Relaxed crystal structures

MoTe2 (P63/mmc), relaxed in PBE:
{"group": "P6_3/mmc", "cell": {"a": 3.557, "c": 15.337}, "sites": [["Mo", "2c", "1/3", "2/3", 0.25], ["Te", "4f", "1/3", "2/3", 0.6321]]}

Hf3Te2 (I4/mmm), relaxed in PBE:
{"group": "I4/mmm", "cell": {"a": 3.708, "c": 19.051}, "sites": [["Hf", "2a", 0, 0, 0], ["Hf", "4e", 0.5, 0.5, 0.0896], ["Te", "4e", 0, 0, 0.1601]]}

TaTe2 (C2/m), relaxed in PBE:
{"group": "C2/m", "cell": {"a": 19.46, "b": 3.658, "c": 9.771, "beta": 133.59}, "sites": [["Ta", "2a", 0, 0, 0], ["Ta", "4i", 0.1381, 0.5, -0.0122], ["Te", "4i", 0.1464, 0.5, 0.2736], ["Te", "4i", 0.2931, 0, 0.2004], ["Te", "4i", -0.0067, 0, 0.2874]]}

Ta2Te (P4/nmm), relaxed in PBE:
{"group": "P4/nmm", "origin": 2, "cell": {"a": 3.467, "c": 11.338}, "sites": [["Ta", "2c", 0.25, 0.25, 0.0679], ["Ta", "2c", 0.25, 0.25, 0.7966], ["Te", "2c", 0.25, 0.25, 0.3409]]}

TaWTe (P4/nmm), relaxed in PBE:
{"group": "P4/nmm", "origin": 2, "cell": {"a": 3.376, "c": 11.326}, "sites": [["W", "2c", 0.25, 0.25, 0.0676], ["Ta", "2c", 0.25, 0.25, 0.8006], ["Te", "2c", 0.25, 0.25, 0.3438]]}

TaVTe (P4/nmm), relaxed in PBE:
{"group": "P4/nmm", "origin": 2, "cell": {"a": 3.389, "c": 10.995}, "sites": [["V", "2c", 0.25, 0.25, 0.0631], ["Ta", "2c", 0.25, 0.25, 0.8108], ["Te", "2c", 0.25, 0.25, 0.3359]]}

Ta7Te4 (I-4m2), relaxed in PBE:
{"group": "I-4m2", "cell": {"a": 5.252, "c": 21.771}, "sites": [["Ta", "2a", 0, 0, 0], ["Ta", "4f", 0, 0.5, 0.0722], ["Ta", "8i", 0.2524, 0, 0.4482], ["Te", "4e", 0, 0, 0.1278], ["Te", "4e", 0, 0, 0.334]]}

Nb5Te4 (I4/m), relaxed in PBE:
{"group": "I4/m", "cell": {"a": 10.407, "c": 3.69}, "sites": [["Nb", "2a", 0, 0, 0], ["Nb", "8h", 0.3123, 0.3804, 0], ["Te", "8h", 0.0608, 0.2855, 0]]}

HfTaTe (P4/nmm), relaxed in PBE:
{"group": "P4/nmm", "origin": 2, "cell": {"a": 3.614, "c": 11.097}, "sites": [["Ta", "2c", 0.25, 0.25, 0.0656], ["Hf", "2c", 0.25, 0.25, 0.7871], ["Te", "2c", 0.25, 0.25, 0.3423]]}
